Relaxed structures: R-3m CdCl2(0001) on F-43m CdTe(110)

10 cells of CdCl2(0001) on 4 of CdTe(110), with [10-10] along [001]; the film is strained by −1.9% and −3.9% in the plane and +3.2% along its normal. The learned potential PET-MAD placed the film on the substrate, for up to three pairs of terminations. DFT then relaxed up to 6 Å on each side of the interface, with the rest of the substrate held and the rest of the film rigid, and the same atoms of each slab alone.

The interface (80 Cd, 80 Cl and 40 Te atoms), relaxed in r2SCAN+rVV10:
200
Lattice="0 6.5269 0 -18.4609 0 0 0 0 60.48" pbc="T T F"
Te -13.848 5.041 7.593
Te -9.233 5.041 7.593
Te -4.618 5.041 7.593
Te -0.002 5.041 7.593
Cd -16.157 3.733 8.4
Cd -11.542 3.733 8.4
Cd -6.927 3.733 8.4
Cd -2.311 3.733 8.4
Cd -13.847 6.459 10.013
Cd -9.231 6.459 10.013
Cd -4.616 6.459 10.013
Cd -0.001 6.459 10.013
Te -16.156 1.579 10.142
Te -11.541 1.579 10.142
Te -6.926 1.579 10.142
Te -2.31 1.579 10.142
Cd -16.153 3.264 12.404
Cd -11.538 3.264 12.404
Cd -6.923 3.264 12.404
Cd -2.308 3.264 12.404
Te -13.846 4.895 12.404
Te -9.23 4.895 12.404
Te -4.615 4.895 12.404
Te 0 4.895 12.404
Cd -13.846 0 14.712
Cd -9.23 0 14.712
Cd -4.615 0 14.712
Cd 0 0 14.712
Te -16.153 1.632 14.712
Te -11.538 1.632 14.712
Te -6.923 1.632 14.712
Te -2.308 1.632 14.712
Cd -16.153 3.264 17.019
Cd -11.538 3.264 17.019
Cd -6.923 3.264 17.019
Cd -2.308 3.264 17.019
Te -13.846 4.895 17.019
Te -9.23 4.895 17.019
Te -4.615 4.895 17.019
Te 0 4.895 17.019
Cd -13.846 0 19.327
Cd -9.23 0 19.327
Cd -4.615 0 19.327
Cd 0 0 19.327
Te -16.153 1.632 19.327
Te -11.538 1.632 19.327
Te -6.923 1.632 19.327
Te -2.308 1.632 19.327
Cd -16.153 3.264 21.634
Cd -11.538 3.264 21.634
Cd -6.923 3.264 21.634
Cd -2.308 3.264 21.634
Te -13.846 4.895 21.634
Te -9.23 4.895 21.634
Te -4.615 4.895 21.634
Te 0 4.895 21.634
Cd -13.846 0 23.942
Cd -9.23 0 23.942
Cd -4.615 0 23.942
Cd 0 0 23.942
Te -16.153 1.632 23.942
Te -11.538 1.632 23.942
Te -6.923 1.632 23.942
Te -2.308 1.632 23.942
Te -4.617 4.839 26.205
Te -0.006 4.839 26.205
Te -13.85 4.851 26.212
Te -9.233 4.85 26.212
Cd -16.157 3.196 26.318
Cd -11.542 3.203 26.312
Cd -6.927 3.197 26.319
Cd -2.312 3.186 26.328
Cd -18.457 0.443 27.971
Cd -4.628 0.443 27.971
Cd -13.842 0.457 27.979
Cd -9.246 0.457 27.978
Te -2.312 1.747 28.726
Te -16.155 1.775 28.725
Te -11.544 1.801 28.73
Te -6.932 1.773 28.724
Cl -13.434 3.495 31.945
Cl -9.725 3.495 31.948
Cl -15.249 0.19 31.992
Cl -11.582 0.159 32.007
Cl -7.911 0.196 31.99
Cl -0.489 0.248 31.966
Cl -4.209 0.251 31.964
Cl -17.134 3.524 31.978
Cl -6.028 3.527 31.981
Cl -2.35 3.548 31.997
Cd -15.271 2.393 33.422
Cd -11.581 2.377 33.402
Cd -7.89 2.395 33.427
Cd -4.196 2.423 33.463
Cd -0.503 2.422 33.462
Cd -13.428 5.63 33.523
Cd -9.732 5.633 33.519
Cd -17.121 5.667 33.49
Cd -6.039 5.669 33.489
Cd -2.35 5.691 33.473
Cl -17.113 1.317 34.946
Cl -13.425 1.311 34.94
Cl -9.738 1.311 34.94
Cl -6.047 1.317 34.947
Cl -2.35 1.322 34.951
Cl -15.284 4.534 34.972
Cl -11.579 4.509 34.973
Cl -7.877 4.539 34.973
Cl -4.19 4.582 34.975
Cl -0.51 4.581 34.975
Cl -15.272 2.422 37.95
Cl -11.58 2.422 37.95
Cl -7.888 2.422 37.95
Cl -4.196 2.422 37.95
Cl -0.504 2.422 37.95
Cl -17.118 5.686 37.95
Cl -13.426 5.686 37.95
Cl -9.734 5.686 37.95
Cl -6.042 5.686 37.95
Cl -2.35 5.686 37.95
Cd -17.119 1.326 39.448
Cd -13.426 1.326 39.448
Cd -9.734 1.326 39.448
Cd -6.042 1.326 39.448
Cd -2.35 1.326 39.448
Cd -15.272 4.59 39.448
Cd -11.58 4.59 39.448
Cd -7.888 4.59 39.448
Cd -4.196 4.59 39.448
Cd -0.504 4.59 39.448
Cl -15.272 0.23 40.945
Cl -11.58 0.23 40.945
Cl -7.888 0.23 40.945
Cl -4.196 0.23 40.945
Cl -0.503 0.23 40.945
Cl -17.118 3.493 40.945
Cl -13.426 3.493 40.945
Cl -9.734 3.493 40.945
Cl -6.042 3.493 40.945
Cl -2.349 3.493 40.945
Cl -17.118 1.335 43.925
Cl -13.426 1.335 43.925
Cl -9.734 1.335 43.925
Cl -6.042 1.335 43.925
Cl -2.35 1.335 43.925
Cl -15.272 4.598 43.925
Cl -11.58 4.598 43.925
Cl -7.888 4.598 43.925
Cl -4.196 4.598 43.925
Cl -0.504 4.598 43.925
Cd -15.272 0.238 45.423
Cd -11.58 0.238 45.423
Cd -7.888 0.238 45.423
Cd -4.196 0.238 45.423
Cd -0.504 0.238 45.423
Cd -17.119 3.502 45.423
Cd -13.426 3.502 45.423
Cd -9.734 3.502 45.423
Cd -6.042 3.502 45.423
Cd -2.35 3.502 45.423
Cl -15.272 2.405 46.92
Cl -11.58 2.405 46.92
Cl -7.888 2.405 46.92
Cl -4.196 2.405 46.92
Cl -0.503 2.405 46.92
Cl -17.118 5.669 46.92
Cl -13.426 5.669 46.92
Cl -9.734 5.669 46.92
Cl -6.042 5.669 46.92
Cl -2.349 5.669 46.92
Cl -15.274 0.264 49.908
Cl -11.582 0.264 49.908
Cl -7.89 0.264 49.908
Cl -4.197 0.264 49.908
Cl -0.505 0.264 49.908
Cl -17.12 3.527 49.908
Cl -13.428 3.527 49.908
Cl -9.736 3.527 49.908
Cl -6.044 3.527 49.908
Cl -2.351 3.527 49.908
Cd -15.274 2.431 51.401
Cd -11.582 2.431 51.401
Cd -7.89 2.431 51.401
Cd -4.198 2.431 51.401
Cd -0.505 2.431 51.401
Cd -17.12 5.695 51.401
Cd -13.428 5.695 51.401
Cd -9.736 5.695 51.401
Cd -6.044 5.695 51.401
Cd -2.352 5.695 51.401
Cl -17.12 1.336 52.9
Cl -13.428 1.336 52.9
Cl -9.736 1.336 52.9
Cl -6.044 1.336 52.9
Cl -2.352 1.336 52.9
Cl -15.274 4.599 52.9
Cl -11.582 4.599 52.9
Cl -7.89 4.599 52.9
Cl -4.198 4.599 52.9
Cl -0.506 4.599 52.9

The strained slab of R-3m CdCl2(0001) alone (40 Cd and 80 Cl atoms), relaxed in r2SCAN+rVV10:
120
Lattice="0 6.5269 0 -18.4609 0 0 0 0 34.56" pbc="T T F"
Cl -15.273 0.221 6.803
Cl -11.581 0.221 6.803
Cl -7.888 0.221 6.803
Cl -4.196 0.221 6.803
Cl -0.504 0.221 6.803
Cl -17.119 3.485 6.803
Cl -13.427 3.485 6.803
Cl -9.734 3.485 6.803
Cl -6.042 3.485 6.803
Cl -2.35 3.485 6.803
Cd -15.272 2.39 8.305
Cd -11.58 2.39 8.305
Cd -7.888 2.39 8.305
Cd -4.196 2.39 8.305
Cd -0.504 2.39 8.305
Cd -17.119 5.653 8.305
Cd -13.426 5.653 8.305
Cd -9.734 5.653 8.305
Cd -6.042 5.653 8.305
Cd -2.35 5.653 8.305
Cl -17.119 1.293 9.799
Cl -13.427 1.293 9.799
Cl -9.735 1.293 9.799
Cl -6.042 1.293 9.799
Cl -2.35 1.293 9.799
Cl -15.273 4.556 9.799
Cl -11.581 4.556 9.799
Cl -7.888 4.556 9.799
Cl -4.196 4.556 9.799
Cl -0.504 4.556 9.799
Cl -15.271 2.412 12.808
Cl -11.579 2.412 12.808
Cl -7.887 2.412 12.808
Cl -4.195 2.412 12.808
Cl -0.503 2.412 12.808
Cl -17.117 5.675 12.808
Cl -13.425 5.675 12.808
Cl -9.733 5.675 12.808
Cl -6.041 5.675 12.808
Cl -2.349 5.675 12.808
Cd -17.117 1.315 14.306
Cd -13.425 1.315 14.306
Cd -9.733 1.315 14.306
Cd -6.041 1.315 14.306
Cd -2.349 1.315 14.306
Cd -15.271 4.579 14.306
Cd -11.579 4.579 14.306
Cd -7.887 4.579 14.306
Cd -4.195 4.579 14.306
Cd -0.503 4.579 14.306
Cl -15.271 0.219 15.803
Cl -11.579 0.219 15.803
Cl -7.887 0.219 15.803
Cl -4.194 0.219 15.803
Cl -0.502 0.219 15.803
Cl -17.117 3.482 15.803
Cl -13.425 3.482 15.803
Cl -9.733 3.482 15.803
Cl -6.041 3.482 15.803
Cl -2.349 3.482 15.803
Cl -17.117 1.324 18.783
Cl -13.425 1.324 18.783
Cl -9.733 1.324 18.783
Cl -6.041 1.324 18.783
Cl -2.349 1.324 18.783
Cl -15.271 4.587 18.783
Cl -11.579 4.587 18.783
Cl -7.887 4.587 18.783
Cl -4.195 4.587 18.783
Cl -0.503 4.587 18.783
Cd -15.271 0.228 20.28
Cd -11.579 0.228 20.28
Cd -7.887 0.228 20.28
Cd -4.195 0.228 20.28
Cd -0.503 0.228 20.28
Cd -17.117 3.491 20.28
Cd -13.425 3.491 20.28
Cd -9.733 3.491 20.28
Cd -6.041 3.491 20.28
Cd -2.349 3.491 20.28
Cl -15.271 2.394 21.777
Cl -11.579 2.394 21.777
Cl -7.887 2.394 21.777
Cl -4.194 2.394 21.777
Cl -0.502 2.394 21.777
Cl -17.117 5.658 21.777
Cl -13.425 5.658 21.777
Cl -9.733 5.658 21.777
Cl -6.041 5.658 21.777
Cl -2.348 5.658 21.777
Cl -15.273 0.253 24.766
Cl -11.581 0.253 24.766
Cl -7.889 0.253 24.766
Cl -4.197 0.253 24.766
Cl -0.504 0.253 24.766
Cl -17.119 3.516 24.766
Cl -13.427 3.516 24.766
Cl -9.735 3.516 24.766
Cl -6.043 3.516 24.766
Cl -2.35 3.516 24.766
Cd -15.273 2.421 26.258
Cd -11.581 2.421 26.258
Cd -7.889 2.421 26.258
Cd -4.197 2.421 26.258
Cd -0.504 2.421 26.258
Cd -17.119 5.684 26.258
Cd -13.427 5.684 26.258
Cd -9.735 5.684 26.258
Cd -6.043 5.684 26.258
Cd -2.351 5.684 26.258
Cl -17.119 1.325 27.757
Cl -13.427 1.325 27.757
Cl -9.735 1.325 27.757
Cl -6.043 1.325 27.757
Cl -2.351 1.325 27.757
Cl -15.273 4.589 27.757
Cl -11.581 4.589 27.757
Cl -7.889 4.589 27.757
Cl -4.197 4.589 27.757
Cl -0.505 4.589 27.757
